Relaxed structures from a DFT study of these cases:
- an O vacancy with added 2 H near the interface of amorphous Al2O3 on amorphous InGaZnO4
- an O vacancy near the interface of amorphous Al2O3 on amorphous InGaZnO4

They can include metastable forms and reference structures, such as a clean host or a free molecule. Learned potentials proposed many of the starting structures, and made any amorphous part.

A periodic cell (Al52Ga20H2In20O157Zn20, charge +1, net moment 1 μB), relaxed in r2SCAN:
271
Lattice="11 0 0 0 11 0 0 0 25.6374" pbc="T T T"
H 4.305 9.465 0.233
Ga 8.319 3.726 0.302
O 7.531 9.455 0.308
O 0.345 9.922 0.305
In 2.526 3.914 0.463
Zn 6.822 0.224 0.605
O 5.683 7.093 0.625
Zn 3.659 0.755 0.681
In 3.539 7.266 1.048
H 4.329 9.612 0.969
Ga 5.719 5.214 1.097
O 8.929 5.334 1.065
In 9.417 9.117 1.105
O 5.855 3.185 1.179
In 10.917 6.153 1.171
O 1.444 7.738 1.155
O 3.855 5.249 1.373
O 9.081 2.663 1.606
O 3.016 2.265 1.692
Zn 10.97 2.9 1.68
O 0.401 0.992 1.764
Zn 1.574 9.636 1.905
O 5.26 0.306 2.059
O 0.883 4.497 2.188
O 9.664 7.505 2.532
Ga 5.691 2.04 2.558
O 8.827 10.522 2.597
O 6.359 5.58 2.893
Zn 8.43 5.77 2.936
O 4.246 7.843 2.983
Ga 10.402 0.31 3.138
Ga 2.807 2.026 3.481
Zn 8.757 2.793 3.51
O 0.407 9.704 3.514
In 4.238 9.935 3.559
O 7.107 1.832 3.689
O 1.099 6.725 3.7
O 4.574 2.654 3.919
Zn 4.983 4.681 4.034
Ga 1.305 4.874 3.978
Ga 10.747 7.943 3.976
O 2.853 0.368 4.229
O 9.23 4.493 4.234
In 6.067 7.386 4.247
Zn 2.919 7.123 4.291
O 6.112 9.466 4.31
O 1.584 3.001 4.372
In 7.611 10.904 4.414
O 10.008 1.466 4.49
O 3.182 5.183 4.563
O 7.934 6.944 5.035
Zn 1.573 10.091 5.06
O 3.032 8.825 5.176
O 6.178 4.14 5.519
Ga 5.645 2.359 5.555
Zn 0.016 2.822 5.635
O 10.691 8.084 5.77
O 8.881 10.131 5.847
O 0.758 4.856 5.866
In 8.231 5.004 5.958
O 6.622 0.917 6.056
O 5.074 6.8 6.053
In 2.695 3.997 6.355
O 4.056 2.276 6.572
Zn 0.289 6.486 6.737
In 8.718 8.211 6.716
O 0.943 10.675 6.793
In 3.954 8.254 6.989
In 9.904 0.44 7.087
Zn 2.701 0.858 7.091
O 9.659 2.559 7.118
O 1.411 2.483 7.162
Zn 5.601 5.368 7.37
O 9.404 6.241 7.386
O 4.185 10.354 7.372
O 1.813 7.57 7.603
O 7.384 4.453 7.799
O 6.964 8.774 7.81
In 6.355 10.821 7.798
Ga 0.871 9.16 7.883
O 3.93 4.489 7.972
O 8.334 0.38 8.511
Ga 4.304 2.705 8.528
O 10.14 8.904 8.473
O 5.978 1.903 8.646
In 7.99 2.579 8.557
In 0.19 3.078 8.778
Zn 8.493 5.542 9.027
O 3.25 1.152 9.089
O 4.185 8.286 9.105
O 10.837 1.013 9.284
O 5.875 6.082 9.269
Ga 3.834 10.182 9.277
O 1.928 9.705 9.367
Zn 2.232 7.538 9.596
O 9.412 3.859 9.655
In 6.289 8.124 9.684
O 5.612 10.421 9.936
Zn 1.546 0.516 9.982
O 1.621 3.907 10.01
Ga 9.958 7.951 10.086
O 8.283 7.098 10.218
O 4.461 3.399 10.369
Ga 4.663 5.265 10.362
O 0.44 6.936 10.388
In 9.293 0.234 10.493
Zn 5.938 1.413 10.576
O 7.87 1.786 10.695
O 3.157 6.362 10.798
Ga 2.803 3 11.186
O 9.724 9.374 11.288
O 2.063 1.382 11.592
In 1.17 5.344 11.621
In 9.122 3.08 11.717
O 3.396 9.341 11.801
O 5.393 5.903 12.028
Zn 7.474 6.383 11.991
Ga 4.204 7.492 11.982
O 5.906 8.437 11.984
O 5.132 1.236 12.286
O 10.953 3.664 12.299
Zn 5.042 10.319 12.294
O 10.05 1.022 12.445
O 8.096 4.678 12.478
O 2.781 4.185 12.568
Ga 0.851 1.242 12.94
Ga 9.795 8.939 13.093
O 8.294 7.79 13.252
Ga 2.282 9.127 13.287
Zn 4.317 4.857 13.441
O 0.535 8.284 13.404
O 3.228 7.363 13.508
O 0.543 5.623 13.646
Ga 5.928 2.026 13.698
O 7.795 2.208 13.754
Ga 6.678 8.467 13.807
O 1.484 10.758 13.843
O 5.859 3.832 14.027
Al 0.036 4.001 14.101
Al 7.712 4.1 14.097
O 6.257 10.225 14.062
O 0.765 2.374 14.349
Al 0.631 7.002 14.645
O 9.51 10.015 14.554
In 9.3 1.13 14.796
O 9.395 3.814 14.87
O 7.436 5.613 15.07
O 3.074 9.258 15.088
O 5.71 7.633 15.238
O 4.105 5.71 15.335
Al 3.616 7.532 15.322
O 5.328 1.471 15.395
O 10.186 7.284 15.6
Al 1.896 10.467 15.59
O 1.953 6.787 15.745
Al 6.185 10.948 15.678
O 3.043 3.393 15.784
Al 5.798 5.733 15.849
O 0.66 4.258 16.005
Al 9.808 9.03 16.032
Al 1.368 2.509 16.072
Al 2.438 5.053 16.061
Al 8.631 6.529 16.057
O 7.832 0.333 16.23
O 2.219 0.999 16.299
O 8.167 8.296 16.34
Al 4.58 2.785 16.404
O 0.443 9.707 16.369
O 10.494 1.889 16.526
Al 9.777 3.59 16.692
O 5.716 4.138 16.791
O 5.518 9.774 16.8
Al 6.502 8.249 16.947
O 8.924 5.18 17.203
O 8.049 2.841 17.255
O 3.942 7.686 17.283
O 6.646 6.423 17.384
Al 7.26 4.364 17.632
O 2.72 10.193 17.733
Al 7.89 1.177 17.787
O 2.5 5.216 17.835
Al 4.173 9.332 17.849
O 4.276 1.961 17.922
Al 2.623 1.07 18.142
O 1.525 2.6 18.051
Al 0.977 9.613 18.083
Al 2.715 6.886 18.317
O 10.315 3.546 18.509
O 6.472 0.554 18.647
O 1.367 7.972 18.556
O 10.191 9.126 18.587
Al 10.872 1.812 18.651
Al 1.155 4.319 18.664
O 6.74 8.528 18.723
O 9.303 0.852 18.79
O 0.849 0.23 18.851
O 0.128 5.772 18.916
Al 9.46 5.079 19.227
Al 7.21 6.819 19.162
O 7.474 4.777 19.341
O 8.948 6.865 19.345
Al 10.7 7.47 19.29
Al 5.11 1.545 19.464
O 4.549 9.37 19.638
Al 9.489 10.335 19.675
Al 6.38 9.999 19.794
O 3.332 0.924 19.892
O 3.46 6.754 19.925
O 1.896 4.25 20.349
O 6.008 2.829 20.431
O 5.955 6.417 20.363
O 0.449 1.94 20.469
O 7.996 10.181 20.51
Al 0.969 0.225 20.743
Al 4.842 7.788 20.728
Al 6.165 4.648 20.786
O 5.57 0.386 20.886
O 2.062 9.779 20.865
Al 3.746 10.503 20.929
O 9.781 4.734 20.958
Al 2.961 5.495 21.049
O 0.11 7.504 21.024
O 10.436 10.406 21.124
Al 1.321 3.012 21.49
O 6.194 8.807 21.472
O 4.386 4.59 21.624
Al 6.622 1.691 21.793
Al 0.067 5.801 21.826
Al 1.671 8.187 21.781
O 3.613 8.228 22.01
Al 7.617 9.611 22.131
O 8.296 2.341 22.247
O 1.836 6.291 22.157
O 7.213 4.863 22.298
Al 8.888 4.181 22.389
O 2.713 2.455 22.512
O 1.018 0.481 22.579
O 0.46 3.989 22.648
O 3.866 10.916 22.745
Al 4.155 3.39 22.907
Al 10.624 10.25 22.904
O 7.03 0.113 22.994
O 9.07 9.073 23.018
O 5.65 2.462 23.092
O 9.823 5.943 23.132
Al 2.499 0.857 23.338
O 0.793 8.871 23.307
O 5.037 6.404 23.61
Al 4.169 7.876 23.618
Al 6.599 5.739 23.715
Al 5.38 10.8 23.655
Al 9.298 7.462 23.797
Al 8.718 1.695 23.87
O 10.024 0.52 24.234
O 9.332 3.525 24.211
O 7.602 7.137 24.228
O 5.409 9.094 24.21
Al 0.105 3.955 24.335
O 4.061 3.465 24.684
O 2.87 8.032 24.788
O 2.224 0.525 25.029
Al 5.761 2.68 24.972
Al 1.071 8.42 25.039
O 5.215 0.832 25.1
O 6.691 4.545 25.075
O 7.516 1.931 25.177
O 0.992 5.184 25.224
Al 6.565 8.178 25.226
O 10.283 7.7 25.269
O 0.641 2.597 25.351
Al 0.486 0.751 25.55

A periodic cell (Al52Ga20H2In20O157Zn20, charge +1, net moment 1 μB), relaxed in r2SCAN:
271
Lattice="11 0 0 0 11 0 0 0 25.6374" pbc="T T T"
Ga 8.28 3.672 0.287
O 7.551 9.453 0.287
O 0.324 9.892 0.281
In 2.545 3.912 0.439
Zn 6.785 0.192 0.598
Zn 3.602 0.607 0.7
O 5.713 7.113 0.665
O 8.841 5.31 1.04
In 10.803 6.081 1.024
Ga 5.723 5.214 1.088
In 3.589 7.322 1.058
In 9.411 9.097 1.111
O 5.864 3.176 1.181
O 1.42 7.66 1.239
O 3.852 5.277 1.344
H 3.122 10.007 1.513
O 3.043 2.239 1.637
O 9.119 2.651 1.583
O 0.434 0.952 1.741
Zn 0.011 2.881 1.675
Zn 1.566 9.745 1.839
O 5.326 0.254 2.062
O 0.855 4.552 2.177
Ga 5.72 2.002 2.544
O 9.704 7.455 2.525
O 8.88 10.469 2.627
H 1.404 7.107 2.686
O 6.376 5.559 2.888
Zn 8.445 5.722 2.946
O 4.262 7.878 2.991
Ga 10.439 0.299 3.136
Ga 2.833 1.995 3.429
Zn 8.774 2.778 3.485
O 0.474 9.693 3.483
In 4.375 9.934 3.59
O 7.135 1.816 3.68
O 1.241 6.854 3.653
O 4.592 2.606 3.905
Ga 1.37 4.84 3.932
O 2.853 0.28 4.032
Zn 5.037 4.626 4.019
Ga 10.702 8.004 3.98
O 9.264 4.464 4.229
In 6.151 7.36 4.233
O 1.597 2.962 4.32
O 6.227 9.428 4.323
In 7.683 10.912 4.446
O 10.02 1.458 4.469
O 3.21 5.141 4.503
Zn 3.169 7.08 4.481
O 7.989 6.909 5.066
Zn 1.644 10.082 5.056
O 3.12 8.85 5.207
O 6.188 4.11 5.534
Ga 5.646 2.331 5.566
Zn 0.014 2.821 5.605
O 0.803 4.911 5.758
O 10.736 8.048 5.755
O 8.956 10.117 5.864
In 8.293 4.964 5.979
O 5.019 6.785 5.986
O 6.616 0.881 6.05
In 2.707 3.983 6.334
O 4.038 2.249 6.559
In 8.747 8.2 6.743
Zn 0.335 6.476 6.776
O 0.991 10.676 6.781
In 4.037 8.285 7.041
In 9.936 0.447 7.124
Zn 2.684 0.862 7.144
O 1.389 2.517 7.139
O 9.652 2.578 7.099
Zn 5.614 5.356 7.349
O 9.467 6.224 7.406
O 4.202 10.375 7.425
O 1.85 7.572 7.609
O 7.4 4.473 7.808
O 6.946 8.762 7.798
In 6.361 10.827 7.827
O 3.936 4.484 7.944
Ga 0.908 9.164 7.886
O 8.337 0.383 8.52
Ga 4.306 2.713 8.527
O 10.168 8.903 8.467
O 5.98 1.916 8.634
In 7.995 2.588 8.561
In 0.193 3.098 8.783
Zn 8.521 5.548 9.037
O 3.237 1.184 9.108
O 5.866 6.093 9.245
O 4.204 8.301 9.153
O 10.834 1.023 9.275
Ga 3.839 10.194 9.333
O 1.935 9.716 9.383
Zn 2.243 7.53 9.602
O 9.418 3.862 9.664
In 6.317 8.123 9.702
Zn 1.533 0.52 9.999
O 1.633 3.912 10.015
O 5.615 10.454 9.977
Ga 9.979 7.959 10.093
O 8.299 7.105 10.224
O 4.475 3.41 10.366
Ga 4.682 5.275 10.366
O 0.456 6.937 10.396
In 9.284 0.241 10.505
Zn 5.934 1.453 10.585
O 7.866 1.803 10.699
O 3.167 6.361 10.806
Ga 2.816 2.999 11.185
O 9.74 9.381 11.295
O 2.058 1.39 11.6
In 1.183 5.343 11.63
In 9.124 3.09 11.723
O 3.403 9.355 11.799
O 5.408 5.913 12.029
Zn 7.489 6.392 12.002
Ga 4.211 7.504 11.98
O 5.912 8.446 11.995
O 5.119 1.258 12.294
O 10.956 3.669 12.308
Zn 5.063 10.335 12.28
O 10.043 1.03 12.458
O 8.1 4.685 12.49
O 2.79 4.181 12.572
Ga 0.846 1.254 12.946
Ga 9.799 8.945 13.101
O 8.297 7.797 13.264
Ga 2.286 9.136 13.283
Zn 4.321 4.869 13.437
O 0.538 8.29 13.411
O 3.233 7.374 13.506
Ga 5.92 2.037 13.707
O 0.554 5.625 13.658
O 7.788 2.216 13.767
Ga 6.677 8.475 13.813
O 1.48 10.764 13.839
O 5.855 3.844 14.038
Al 0.032 4.008 14.109
Al 7.708 4.106 14.106
O 6.257 10.234 14.065
O 0.755 2.379 14.36
O 9.506 10.014 14.567
Al 0.629 7.009 14.651
In 9.293 1.127 14.796
O 9.391 3.827 14.879
O 7.43 5.618 15.08
O 3.073 9.266 15.089
O 5.705 7.639 15.244
O 4.098 5.716 15.336
Al 3.614 7.539 15.321
O 5.319 1.476 15.402
O 10.185 7.286 15.61
Al 1.89 10.471 15.582
Al 6.175 10.953 15.68
O 3.033 3.399 15.787
O 1.952 6.796 15.75
Al 5.789 5.737 15.852
O 0.653 4.263 16.018
Al 9.804 9.03 16.047
Al 1.363 2.514 16.078
Al 2.433 5.061 16.063
Al 8.629 6.531 16.059
O 7.822 0.336 16.233
O 2.21 0.999 16.299
O 8.161 8.294 16.348
Al 4.569 2.791 16.405
O 0.445 9.704 16.364
O 10.482 1.89 16.535
Al 9.767 3.594 16.696
O 5.702 4.143 16.796
O 5.512 9.779 16.806
Al 6.495 8.252 16.949
O 8.912 5.185 17.213
O 8.035 2.848 17.259
O 3.936 7.689 17.291
O 6.628 6.426 17.393
Al 7.245 4.371 17.634
O 2.717 10.195 17.741
Al 7.876 1.183 17.786
O 2.493 5.222 17.839
O 4.261 1.965 17.922
Al 4.169 9.333 17.855
O 1.515 2.6 18.05
Al 2.611 1.069 18.139
Al 0.973 9.611 18.075
Al 2.706 6.891 18.322
O 10.304 3.547 18.51
O 6.458 0.561 18.648
Al 10.855 1.809 18.635
O 1.354 7.972 18.559
O 10.172 9.123 18.563
Al 1.142 4.321 18.655
O 6.731 8.535 18.728
O 0.836 0.226 18.838
O 9.286 0.848 18.788
O 0.114 5.772 18.92
Al 9.444 5.08 19.224
Al 7.193 6.824 19.166
O 7.451 4.781 19.345
O 8.932 6.867 19.348
Al 10.685 7.47 19.285
Al 5.092 1.551 19.46
O 4.54 9.369 19.649
Al 9.467 10.325 19.662
Al 6.365 10.007 19.791
O 3.317 0.925 19.892
O 3.439 6.765 19.939
O 1.888 4.247 20.34
O 5.975 2.837 20.433
O 5.939 6.428 20.372
O 0.431 1.933 20.453
O 7.978 10.177 20.514
Al 0.953 0.217 20.723
Al 6.145 4.656 20.782
Al 4.823 7.792 20.753
O 5.559 0.389 20.885
O 2.052 9.772 20.857
Al 3.731 10.506 20.926
O 9.751 4.73 20.955
O 0.09 7.502 21.022
Al 2.94 5.496 21.052
O 10.425 10.387 21.103
Al 1.308 3.003 21.467
O 6.167 8.811 21.507
O 4.372 4.606 21.635
Al 6.591 1.691 21.785
Al 0.043 5.793 21.817
Al 1.656 8.179 21.775
O 3.587 8.222 22.038
Al 7.597 9.616 22.137
O 8.263 2.331 22.231
O 1.809 6.282 22.158
O 7.184 4.863 22.3
Al 8.857 4.17 22.383
O 2.697 2.451 22.494
O 0.997 0.476 22.553
O 0.437 3.971 22.623
O 3.853 10.912 22.739
Al 4.14 3.383 22.893
Al 10.614 10.238 22.882
O 7.013 0.11 23.016
O 9.059 9.072 23.005
O 5.622 2.438 23.093
O 9.801 5.935 23.126
Al 2.477 0.854 23.314
O 0.782 8.861 23.305
Al 6.567 5.745 23.716
O 5.015 6.443 23.659
Al 4.139 7.913 23.658
Al 5.35 10.806 23.68
Al 8.673 1.661 23.846
Al 9.273 7.46 23.768
O 10.002 0.507 24.212
O 9.307 3.503 24.191
O 7.581 7.145 24.215
Al 0.085 3.904 24.304
O 5.355 9.124 24.292
O 4.05 3.481 24.663
O 2.84 8.059 24.844
O 2.179 0.53 24.988
Al 5.72 2.668 24.977
Al 1.048 8.407 25.039
O 5.166 0.833 25.122
O 6.657 4.539 25.062
O 7.489 1.919 25.171
O 0.978 5.142 25.179
O 10.273 7.679 25.246
Al 6.553 8.187 25.227
O 0.61 2.579 25.349
Al 0.459 0.741 25.508

A periodic cell (Al52Ga20H2In20O157Zn20, charge +1, net moment 1 μB), relaxed in r2SCAN:
271
Lattice="11 0 0 0 11 0 0 0 25.6374" pbc="T T T"
Ga 8.284 3.628 0.295
O 7.596 9.449 0.273
O 0.367 9.876 0.334
In 2.556 3.938 0.447
Zn 6.819 0.179 0.619
Zn 3.63 0.614 0.672
O 5.769 7.112 0.681
In 10.772 6.006 1.007
Ga 5.762 5.205 1.098
O 8.809 5.27 1.062
In 3.66 7.33 1.056
In 9.446 9.086 1.139
O 5.889 3.164 1.187
O 1.466 7.494 1.222
O 3.892 5.281 1.333
H 3.142 9.969 1.395
O 3.036 2.239 1.611
O 9.134 2.607 1.593
Zn 0.022 2.855 1.676
O 0.434 0.914 1.765
Zn 1.646 10.236 1.952
O 5.354 0.249 2.072
O 0.872 4.51 2.158
H 1.376 7.341 2.229
O 9.725 7.431 2.507
Ga 5.738 1.999 2.555
O 8.832 10.486 2.614
O 6.375 5.552 2.904
Zn 8.44 5.756 2.981
O 4.273 7.898 2.985
Ga 10.379 0.287 3.174
Ga 2.827 2.026 3.41
Zn 8.777 2.792 3.491
O 0.444 9.693 3.463
O 1.239 6.827 3.63
In 4.383 9.944 3.592
O 7.143 1.826 3.7
O 2.735 0.232 3.811
O 4.585 2.581 3.904
Ga 1.366 4.908 3.919
Zn 5.023 4.632 4.032
Ga 10.778 7.944 3.959
O 9.274 4.469 4.237
O 1.624 2.999 4.328
In 6.12 7.349 4.263
Zn 3.056 7.133 4.395
O 6.209 9.421 4.36
O 10.034 1.481 4.486
O 3.222 5.178 4.513
In 7.652 10.908 4.454
O 7.988 6.904 5.04
Zn 1.606 10.075 5.046
O 3.124 8.894 5.183
O 6.186 4.104 5.532
Ga 5.64 2.334 5.577
Zn 0.012 2.88 5.602
O 10.735 8.072 5.743
O 0.793 4.904 5.769
O 8.956 10.138 5.854
In 8.287 4.966 5.982
O 5.046 6.794 6.031
O 6.595 0.874 6.053
In 2.707 3.988 6.313
O 4.024 2.24 6.549
In 8.754 8.213 6.722
Zn 0.332 6.489 6.75
O 0.989 10.687 6.773
In 4.012 8.286 7.026
In 9.934 0.48 7.101
O 1.384 2.525 7.141
O 9.644 2.606 7.096
Zn 2.663 0.872 7.168
Zn 5.61 5.369 7.37
O 9.461 6.236 7.395
O 4.193 10.375 7.424
O 1.85 7.587 7.596
O 7.394 4.483 7.811
O 6.969 8.772 7.806
In 6.358 10.826 7.833
O 3.932 4.479 7.933
Ga 0.9 9.175 7.885
O 8.339 0.4 8.508
Ga 4.299 2.718 8.524
O 10.166 8.907 8.466
O 5.975 1.922 8.63
In 7.99 2.599 8.563
In 0.192 3.111 8.78
Zn 8.525 5.558 9.032
O 3.235 1.19 9.114
O 4.202 8.299 9.145
O 10.834 1.034 9.27
O 5.869 6.088 9.268
Ga 3.836 10.19 9.329
O 1.932 9.723 9.38
Zn 2.246 7.528 9.594
O 9.417 3.872 9.666
In 6.316 8.121 9.695
Zn 1.528 0.525 10.002
O 1.632 3.917 10.019
O 5.61 10.457 9.977
Ga 9.98 7.963 10.09
O 8.302 7.107 10.226
O 4.474 3.41 10.368
Ga 4.683 5.273 10.386
O 0.459 6.941 10.393
In 9.284 0.244 10.493
Zn 5.928 1.462 10.582
O 7.864 1.806 10.697
O 3.168 6.364 10.809
Ga 2.814 3.001 11.185
O 9.74 9.386 11.292
O 2.058 1.391 11.602
In 1.183 5.347 11.631
In 9.123 3.092 11.721
O 3.403 9.355 11.798
O 5.406 5.915 12.045
Zn 7.492 6.393 12
Ga 4.211 7.506 11.983
O 5.912 8.447 11.994
O 5.121 1.258 12.295
O 10.954 3.67 12.31
Zn 5.066 10.335 12.272
O 10.04 1.032 12.455
O 8.097 4.685 12.493
O 2.79 4.181 12.574
Ga 0.842 1.257 12.944
Ga 9.798 8.949 13.098
O 8.298 7.798 13.265
Ga 2.286 9.136 13.281
Zn 4.319 4.867 13.444
O 0.538 8.291 13.409
O 3.231 7.375 13.508
Ga 5.921 2.035 13.708
O 0.557 5.625 13.661
O 7.789 2.216 13.77
Ga 6.676 8.474 13.812
O 1.478 10.765 13.836
O 5.855 3.841 14.045
Al 0.031 4.008 14.11
Al 7.707 4.105 14.109
O 6.258 10.233 14.066
O 0.752 2.378 14.362
Al 0.632 7.011 14.65
O 9.508 10.014 14.569
In 9.293 1.126 14.796
O 9.391 3.828 14.883
O 7.431 5.616 15.085
O 3.074 9.268 15.09
O 5.707 7.639 15.247
O 4.098 5.717 15.34
Al 3.613 7.541 15.323
O 5.319 1.475 15.403
O 10.188 7.285 15.609
Al 1.888 10.473 15.575
Al 6.176 10.951 15.68
O 3.034 3.399 15.788
O 1.952 6.798 15.754
Al 5.789 5.738 15.854
O 0.654 4.262 16.023
Al 9.807 9.028 16.048
Al 1.365 2.514 16.078
Al 2.433 5.062 16.066
Al 8.633 6.53 16.059
O 7.822 0.337 16.234
O 2.211 0.997 16.299
Al 4.572 2.791 16.405
O 8.164 8.291 16.351
O 0.45 9.701 16.363
O 10.483 1.89 16.539
Al 9.769 3.595 16.698
O 5.703 4.144 16.799
O 5.516 9.778 16.811
Al 6.498 8.25 16.951
O 8.915 5.187 17.218
O 8.037 2.85 17.264
O 3.938 7.688 17.296
O 6.628 6.425 17.398
Al 7.246 4.374 17.636
O 2.724 10.194 17.748
Al 7.878 1.184 17.786
O 2.495 5.221 17.842
O 4.263 1.963 17.921
Al 4.174 9.331 17.86
Al 2.614 1.067 18.137
O 1.518 2.597 18.05
Al 0.979 9.607 18.071
Al 2.711 6.889 18.328
O 10.307 3.546 18.512
Al 10.857 1.806 18.63
O 1.358 7.971 18.566
O 10.175 9.117 18.559
O 6.461 0.561 18.653
Al 1.145 4.318 18.657
O 6.734 8.535 18.732
O 0.839 0.221 18.836
O 9.288 0.844 18.787
O 0.118 5.77 18.929
Al 9.446 5.08 19.227
Al 7.196 6.823 19.169
O 7.451 4.782 19.349
Al 10.689 7.468 19.292
O 8.935 6.867 19.355
Al 5.094 1.551 19.459
O 4.546 9.367 19.658
Al 9.47 10.32 19.656
Al 6.37 10.007 19.794
O 3.322 0.924 19.894
O 3.441 6.765 19.948
O 1.896 4.242 20.34
O 0.435 1.926 20.447
O 5.971 2.84 20.432
O 5.943 6.431 20.38
O 7.984 10.169 20.514
Al 0.958 0.211 20.718
Al 6.149 4.658 20.786
Al 4.825 7.791 20.764
O 5.566 0.39 20.89
O 2.062 9.769 20.866
Al 3.739 10.508 20.929
O 9.75 4.728 20.959
O 0.097 7.499 21.03
Al 2.943 5.491 21.058
O 10.432 10.376 21.095
Al 1.315 2.993 21.461
O 6.168 8.814 21.52
O 4.377 4.607 21.647
Al 6.592 1.696 21.776
Al 0.045 5.784 21.822
Al 1.664 8.171 21.782
O 3.591 8.21 22.054
Al 7.609 9.607 22.137
O 8.264 2.321 22.219
O 1.811 6.272 22.165
O 7.185 4.857 22.305
Al 8.858 4.162 22.387
O 0.996 0.474 22.55
O 2.705 2.443 22.489
O 0.435 3.948 22.617
O 3.864 10.906 22.745
Al 4.144 3.375 22.897
Al 10.619 10.223 22.87
O 7.039 0.107 23.025
O 9.073 9.055 22.999
O 5.627 2.429 23.095
O 9.809 5.924 23.133
Al 2.481 0.846 23.308
O 0.796 8.865 23.316
Al 6.573 5.739 23.724
O 5.022 6.447 23.691
Al 4.142 7.916 23.676
Al 5.368 10.802 23.683
Al 8.655 1.625 23.83
Al 9.294 7.451 23.776
O 9.995 0.474 24.205
O 9.3 3.482 24.183
O 7.6 7.135 24.214
Al 0.081 3.855 24.295
O 5.368 9.121 24.306
O 4.052 3.466 24.666
O 2.843 8.066 24.872
O 2.172 0.524 24.98
Al 5.728 2.666 24.98
O 5.188 0.827 25.126
O 6.659 4.521 25.058
Al 1.058 8.435 25.058
O 7.499 1.903 25.174
O 0.97 5.095 25.162
Al 6.586 8.188 25.226
O 10.308 7.666 25.254
O 0.57 2.534 25.352
Al 0.439 0.716 25.475
